Relaxed structures from a DFT study of an O vacancy holding one H in amorphous In-Ga-Zn oxide (In:Ga:Zn = 1:4:1)

They can include metastable forms and reference structures, such as a clean host or a free molecule. Learned potentials proposed many of the starting structures, and made any amorphous part.

A periodic cell (Ga48HIn12O101Zn12, charge +1), relaxed in HSE06:
174
Lattice="12.8658 0 0 0 12.8658 0 0 0 12.8658" pbc="T T T"
O 10.29 1.511 0.13
O 4.684 6.349 0.075
O 12.526 3.505 0.38
Ga 9.742 6.65 0.366
O 7.409 1.926 0.543
In 6.577 7.162 0.541
Ga 8.738 0.597 0.606
O 1.73 6.749 0.572
Zn 7.981 10 0.598
Ga 7.99 3.821 0.724
O 4.212 0.524 0.778
O 11.524 6.926 0.82
Ga 4.133 11.284 0.758
Zn 4.695 4.604 0.882
O 9.615 4.731 0.897
O 0.305 9.172 1.004
O 2.269 11.652 1.072
Zn 12.219 5.184 1.199
Ga 5.663 1.638 1.308
Ga 11.552 2.213 1.301
O 6.477 9.027 1.418
In 2.061 0.896 1.475
O 6.734 5.21 1.472
O 12.835 1.007 1.855
O 9.302 9.971 2.003
O 9.131 6.899 2.203
O 5.335 3.198 2.349
Ga 1.923 6.107 2.251
O 9.23 0.269 2.377
O 4.362 10.664 2.513
O 3.456 5.043 2.567
Ga 12.535 9.577 2.617
O 11.808 11.332 2.576
Ga 9.975 11.489 2.715
O 6.319 0.591 2.755
O 10.955 3.026 2.834
O 8.101 3.336 2.776
O 0.443 5.251 2.8
Ga 9.559 8.433 3.023
Ga 5.642 9.399 2.982
O 2.566 2.165 3.056
In 9.574 4.927 3.053
O 2.801 7.504 3.108
Zn 2.528 10.905 3.053
Ga 6.61 4.435 3.194
Ga 12.829 12.688 3.271
Ga 3.852 3.403 3.479
O 1.765 12.657 3.587
O 5.639 7.673 3.738
O 11.225 8.819 3.659
O 1.142 9.806 3.676
In 8.127 1.448 3.786
Ga 4.153 6.545 3.951
O 6.463 10.7 4.1
Ga 5.731 12.417 4.158
O 7.651 5.475 4.347
O 5.057 4.893 4.419
O 8.297 8.625 4.404
Ga 11.313 2.233 4.457
O 9.478 11.404 4.506
O 11.778 0.413 4.633
Ga 2.887 1.011 4.6
O 10.675 5.629 4.568
Ga 1.939 8.35 4.558
O 0.369 7.446 4.725
O 4.365 2.216 4.835
In 12.782 5.397 4.863
Ga 7.235 7.191 4.992
Ga 8.021 10.359 4.998
O 4.063 12.358 4.984
O 9.633 2.034 5.18
O 6.911 0.492 5.327
O 12.512 3.256 5.328
O 3.314 9.378 5.266
H 5.307 4.852 5.357
Ga 11.975 8.701 5.456
O 3.394 6.836 5.631
Ga 10.91 11.882 5.617
Ga 5.998 2.233 5.845
O 12.121 10.564 5.805
O 1.767 4.795 5.896
Zn 7.588 4.192 6.088
O 1.944 1.512 6.165
Ga 3.527 11.003 6.185
Ga 1.115 3.177 6.422
Ga 10.173 5.989 6.351
O 6.113 7.583 6.416
O 8.459 6.782 6.536
O 10.636 8.035 6.51
Ga 4.414 8.297 6.482
O 1.776 11.499 6.605
O 8.059 10.571 6.79
O 9.357 4.301 6.901
O 11.951 5.762 6.895
O 0.485 8.603 6.945
Ga 9.737 2.509 7.016
Zn 8.003 12.687 7.049
O 4.827 10.08 7.096
O 10.175 12.541 7.117
Ga 2.698 5.92 7.206
Zn 9.074 8.799 7.222
O 6.369 5.021 7.435
Ga 0.498 10.357 7.43
Ga 1.883 0.265 7.515
O 5.188 2.212 7.517
O 8.267 1.664 7.695
Ga 7.138 6.712 7.877
Ga 12.679 7.141 7.858
O 11.23 1.997 7.958
O 3.75 7.504 8.021
O 3.513 4.444 8.052
O 3.517 12.542 8.233
O 6.396 12.479 8.195
O 0.934 3.232 8.268
Ga 5.318 3.905 8.446
In 6.436 10.402 8.363
Ga 11.434 12.814 8.432
O 1.388 6.375 8.507
O 7.596 8.598 8.521
O 0.476 0.347 8.649
O 12.046 10.912 8.591
Ga 5.037 0.819 8.784
O 1.891 9.982 8.925
Ga 12.097 3.21 9.016
Ga 2.526 3.454 9.248
O 11.689 7.692 9.327
Ga 2.993 8.526 9.313
Ga 7.965 1.686 9.488
O 11.15 4.667 9.562
O 7.86 6.328 9.559
Ga 3.08 11.298 9.565
O 3.498 1.981 9.671
O 6.375 2.576 9.732
O 4.297 9.914 9.842
O 10.927 0.049 10.206
O 9.257 2.788 10.184
O 5.105 4.755 10.163
In 8.959 4.784 10.302
In 11.895 9.693 10.287
Ga 11.522 6.239 10.44
O 8.131 0.196 10.518
Zn 1.634 6.092 10.463
O 6.895 10.405 10.469
O 5.214 0.154 10.593
In 8.209 8.3 10.551
O 9.822 9.772 10.631
O 12.501 2.266 10.665
O 3.106 7.347 10.735
In 0.402 0.173 10.762
O 1.929 4.157 10.844
Zn 4.899 6.487 10.84
Zn 9.514 11.651 10.848
O 2.402 12.185 11.012
Zn 10.555 1.748 11.097
Ga 5.984 3.557 11.237
O 0.594 8.744 11.343
Ga 6.72 12.106 11.253
O 9.929 6.332 11.357
O 6.047 8.011 11.361
Ga 5.249 9.693 11.431
In 3.683 1.165 11.585
O 0.05 6.059 11.559
O 12.616 11.333 11.627
Ga 0.778 3.177 11.856
O 7.506 4.358 11.879
O 1.731 1.627 12.365
In 1.377 10.393 12.475
O 4.898 2.9 12.583
O 3.546 9.635 12.596
O 5.634 11.172 12.56
Zn 3.245 7.709 12.75
O 8.411 7.97 12.681
O 8.323 11.825 12.699
Ga 0.164 7.598 12.777

A periodic cell (Ga48HIn12O101Zn12, charge +1), relaxed in r2SCAN:
174
Lattice="12.8658 0 0 0 12.8658 0 0 0 12.8658" pbc="T T T"
O 10.271 1.53 0.129
O 4.709 6.35 0.072
O 12.524 3.531 0.431
Ga 9.705 6.655 0.402
O 7.46 1.973 0.48
O 1.735 6.85 0.577
In 6.575 7.157 0.604
Zn 7.888 10.068 0.64
O 4.158 0.492 0.667
Ga 8.728 0.609 0.675
Ga 7.992 3.826 0.662
Zn 4.595 4.519 0.695
O 11.487 6.933 0.841
Ga 4.182 11.353 0.774
O 9.603 4.726 0.932
O 0.203 9.207 0.92
O 2.263 11.613 1.127
Ga 5.695 1.569 1.204
In 1.983 0.843 1.325
Ga 11.526 2.224 1.301
Zn 12.118 5.179 1.287
O 6.718 5.117 1.413
O 6.409 9.055 1.476
O 12.784 0.967 1.809
O 3.078 4.521 1.9
O 9.283 9.941 1.969
Ga 1.96 5.951 2.141
O 6.406 0.21 2.264
O 9.072 6.875 2.264
O 9.321 0.253 2.409
O 5.318 2.972 2.355
Ga 12.554 9.502 2.597
O 4.44 10.908 2.641
O 11.843 11.266 2.556
Ga 10.013 11.433 2.688
O 10.964 3.065 2.834
O 0.405 5.308 2.818
O 2.534 1.975 2.912
O 8.034 3.284 2.913
Ga 9.559 8.431 3.045
Ga 6.475 4.378 3.136
In 9.5 4.878 3.13
O 2.912 7.22 3.133
Ga 5.677 9.484 3.076
Zn 2.506 10.915 3.054
Ga 12.748 12.685 3.25
Ga 3.721 3.406 3.255
O 1.251 9.635 3.536
O 11.261 8.734 3.654
O 5.684 7.764 3.831
Ga 5.604 12.426 3.765
O 1.621 12.526 3.754
In 8.26 1.398 3.922
O 4.872 4.857 3.995
Ga 4.3 6.55 4.139
O 6.478 10.8 4.187
O 7.528 5.438 4.394
O 8.288 8.665 4.418
Ga 11.355 2.329 4.483
Ga 2.059 8.26 4.519
O 9.696 11.124 4.485
O 11.671 0.465 4.586
Ga 2.561 1.062 4.558
O 10.644 5.611 4.642
O 6.32 1.1 4.728
O 0.43 7.47 4.77
In 12.8 5.445 4.874
O 3.727 2.582 4.957
Ga 7.227 7.244 4.995
Ga 8.073 10.429 5.018
O 4.09 12.664 5.098
H 8.35 0.009 5.237
O 9.672 2.412 5.216
O 3.394 9.485 5.175
O 12.635 3.304 5.291
Ga 12.034 8.72 5.465
Ga 10.968 11.867 5.622
O 3.381 6.99 5.695
Ga 5.045 1.699 5.806
O 12.238 10.586 5.776
O 1.777 4.918 5.985
Ga 3.564 11.112 6.144
O 1.772 1.495 6.236
Zn 7.808 4.704 6.226
Ga 10.256 6.103 6.423
Ga 1.184 3.264 6.478
O 8.437 6.749 6.532
O 6.12 7.65 6.456
O 10.629 8.082 6.5
Ga 4.438 8.421 6.535
O 1.823 11.535 6.651
O 8.133 10.607 6.822
O 12.024 5.818 6.942
Zn 8.142 12.767 6.943
O 0.498 8.621 6.99
Ga 9.79 2.635 7.077
O 4.841 10.191 7.109
O 10.264 12.572 7.12
O 9.453 4.442 7.177
Ga 2.74 6 7.268
Zn 9.141 8.911 7.271
Ga 0.546 10.38 7.447
O 5.107 2.214 7.496
O 6.412 5.048 7.477
Ga 1.902 0.287 7.601
O 8.278 1.749 7.6
Ga 7.107 6.836 7.922
Ga 12.75 7.173 7.936
O 11.29 2.044 7.955
O 6.449 12.588 8.039
O 3.523 4.482 8.072
O 3.845 7.549 8.076
O 0.959 3.333 8.327
O 3.567 12.581 8.271
Ga 5.315 3.946 8.408
In 6.501 10.503 8.354
O 7.655 8.661 8.528
Ga 11.494 12.849 8.457
O 1.481 6.505 8.621
O 12.066 10.939 8.583
O 0.511 0.391 8.744
Ga 5.111 0.85 8.832
O 1.903 9.993 8.946
Ga 12.108 3.268 9.041
Ga 2.55 3.517 9.312
O 11.669 7.721 9.345
Ga 7.986 1.672 9.398
Ga 2.971 8.509 9.357
O 6.348 2.523 9.64
O 11.146 4.73 9.568
O 7.798 6.38 9.587
Ga 3.114 11.298 9.575
O 3.509 2.012 9.661
O 4.309 9.908 9.863
O 9.261 2.795 10.091
O 10.965 0.091 10.233
O 5.122 4.751 10.157
In 8.975 4.815 10.189
In 11.933 9.72 10.298
O 8.16 0.177 10.42
Ga 11.505 6.283 10.483
O 6.92 10.434 10.456
O 5.265 0.121 10.589
Zn 1.668 6.14 10.587
In 8.236 8.325 10.6
O 9.848 9.802 10.64
O 12.447 2.364 10.689
Zn 4.969 6.497 10.845
O 3.168 7.358 10.793
Zn 9.562 11.68 10.841
In 0.402 0.229 10.85
O 1.985 4.201 10.928
O 2.439 12.158 11.046
Zn 10.519 1.795 11.102
Ga 6.039 3.527 11.173
O 0.649 8.706 11.303
Ga 6.791 12.117 11.294
O 9.885 6.378 11.36
O 6.08 8.035 11.385
Ga 5.276 9.709 11.437
In 3.678 1.148 11.535
O 0.033 6.035 11.596
O 12.642 11.331 11.645
O 7.552 4.35 11.792
Ga 0.739 3.259 11.872
O 1.64 1.605 12.247
O 4.949 2.831 12.494
In 1.424 10.367 12.457
O 5.708 11.152 12.596
O 8.395 7.995 12.75
O 3.594 9.668 12.668
O 8.336 11.863 12.68
Ga 0.143 7.601 12.786
Zn 3.299 7.733 12.799

A periodic cell (Ga48HIn12O101Zn12, charge +1), relaxed in HSE06:
174
Lattice="12.8658 0 0 0 12.8658 0 0 0 12.8658" pbc="T T T"
O 10.29 1.55 0.134
O 4.74 6.376 0.078
O 12.548 3.531 0.422
Ga 9.732 6.576 0.398
O 4.135 0.483 0.628
O 7.453 2.026 0.55
Ga 7.951 3.866 0.634
O 1.755 6.901 0.62
In 6.599 7.175 0.602
Ga 8.739 0.697 0.707
Zn 4.631 4.535 0.712
O 11.511 6.887 0.845
Zn 7.575 10.446 0.838
Ga 4.175 11.354 0.774
O 0.155 9.212 0.914
O 9.565 4.689 0.983
O 2.246 11.618 1.11
Ga 5.675 1.556 1.204
In 1.98 0.842 1.299
Ga 11.547 2.239 1.301
Zn 12.176 5.166 1.323
O 6.699 5.103 1.439
O 6.391 9.043 1.524
O 12.792 0.963 1.793
O 3.1 4.522 1.898
O 9.134 10.021 1.97
Ga 1.991 5.954 2.15
O 6.306 0.1 2.175
O 9.088 6.878 2.262
O 9.27 0.278 2.44
O 5.322 2.946 2.364
O 11.802 11.275 2.539
Ga 12.515 9.505 2.591
O 4.397 10.855 2.628
Ga 9.977 11.453 2.693
O 10.983 3.057 2.837
O 0.456 5.291 2.845
O 2.55 1.945 2.889
Ga 9.491 8.474 2.994
Zn 2.469 10.91 3.026
O 8.028 3.288 3.059
In 9.474 4.894 3.148
Ga 5.617 9.454 3.113
Ga 3.725 3.383 3.24
Ga 6.474 4.362 3.166
O 2.917 7.206 3.171
Ga 12.735 12.68 3.225
O 1.225 9.622 3.51
O 11.197 8.77 3.628
Ga 5.597 12.414 3.748
O 1.601 12.516 3.744
O 5.653 7.759 3.88
In 8.303 1.421 4.012
O 4.863 4.835 3.999
Ga 4.293 6.523 4.177
O 6.452 10.791 4.179
O 7.504 5.474 4.411
O 8.263 8.676 4.414
Ga 2.566 1.037 4.534
Ga 11.386 2.327 4.479
Ga 2.034 8.262 4.508
O 9.668 11.154 4.489
O 11.677 0.457 4.571
O 10.649 5.589 4.639
O 6.308 1.091 4.664
O 0.398 7.482 4.749
O 3.73 2.549 4.937
In 12.806 5.446 4.881
Ga 7.217 7.26 5.02
Ga 8.053 10.433 5.011
O 4.087 12.639 5.077
O 3.375 9.457 5.179
H 8.332 0.018 5.263
O 9.731 2.39 5.251
O 12.658 3.302 5.284
Ga 12.005 8.719 5.452
Ga 10.968 11.866 5.612
O 3.387 6.969 5.724
Ga 5.056 1.68 5.782
O 12.224 10.576 5.774
O 1.782 4.91 5.98
Ga 3.556 11.088 6.122
O 1.778 1.474 6.206
Zn 7.81 4.729 6.23
Ga 10.261 6.11 6.409
Ga 1.211 3.249 6.452
O 8.444 6.769 6.543
O 6.122 7.65 6.49
O 10.621 8.088 6.5
Ga 4.433 8.403 6.548
O 1.826 11.511 6.653
O 8.114 10.601 6.811
O 12.027 5.836 6.914
O 0.492 8.611 6.982
Zn 8.166 12.761 6.994
Ga 9.816 2.653 7.094
O 4.828 10.182 7.099
O 10.276 12.541 7.127
O 9.462 4.452 7.156
Ga 2.738 5.986 7.271
Zn 9.127 8.912 7.276
Ga 0.54 10.36 7.448
O 5.145 2.212 7.466
O 6.444 5.061 7.513
Ga 1.891 0.273 7.571
O 8.306 1.76 7.607
Ga 7.137 6.845 7.946
Ga 12.755 7.165 7.932
O 11.298 2.026 7.965
O 6.429 12.58 8.022
O 3.545 4.475 8.057
O 3.821 7.562 8.088
O 1.001 3.273 8.302
In 6.489 10.506 8.337
O 3.552 12.605 8.269
Ga 5.332 3.947 8.401
O 7.641 8.679 8.55
Ga 11.499 12.825 8.461
O 1.468 6.448 8.603
O 12.07 10.913 8.593
O 0.512 0.362 8.726
Ga 5.113 0.858 8.821
Ga 12.158 3.234 9.027
O 1.906 9.996 8.95
Ga 2.575 3.507 9.291
Ga 8.004 1.702 9.397
O 11.705 7.691 9.366
Ga 3.001 8.544 9.371
O 11.213 4.699 9.525
O 6.36 2.536 9.626
O 7.883 6.412 9.592
Ga 3.096 11.319 9.559
O 3.57 2.035 9.659
O 4.306 9.947 9.86
O 9.268 2.809 10.118
O 5.13 4.769 10.146
O 10.979 0.087 10.233
In 9.006 4.822 10.205
O 8.175 0.162 10.341
In 11.929 9.697 10.303
O 6.902 10.467 10.443
Ga 11.575 6.223 10.476
O 5.282 0.144 10.595
Zn 1.705 6.133 10.56
In 8.21 8.36 10.624
O 9.846 9.8 10.642
O 12.478 2.341 10.684
In 0.419 0.221 10.831
O 3.178 7.378 10.792
Zn 9.569 11.681 10.822
O 1.994 4.183 10.897
Zn 4.98 6.511 10.857
O 2.442 12.198 11.018
Zn 10.545 1.795 11.096
Ga 6.021 3.531 11.155
O 0.638 8.713 11.323
Ga 6.808 12.153 11.261
O 10.004 6.218 11.397
O 6.075 8.074 11.377
Ga 5.279 9.738 11.422
In 3.679 1.155 11.518
O 0.1 6.031 11.601
O 12.66 11.333 11.62
O 7.534 4.351 11.768
Ga 0.757 3.255 11.861
O 1.656 1.611 12.24
O 4.958 2.833 12.491
In 1.392 10.36 12.476
O 3.59 9.706 12.643
O 5.751 11.139 12.631
O 8.399 7.775 12.678
O 8.283 12.002 12.679
Ga 0.151 7.589 12.794
Zn 3.315 7.751 12.79
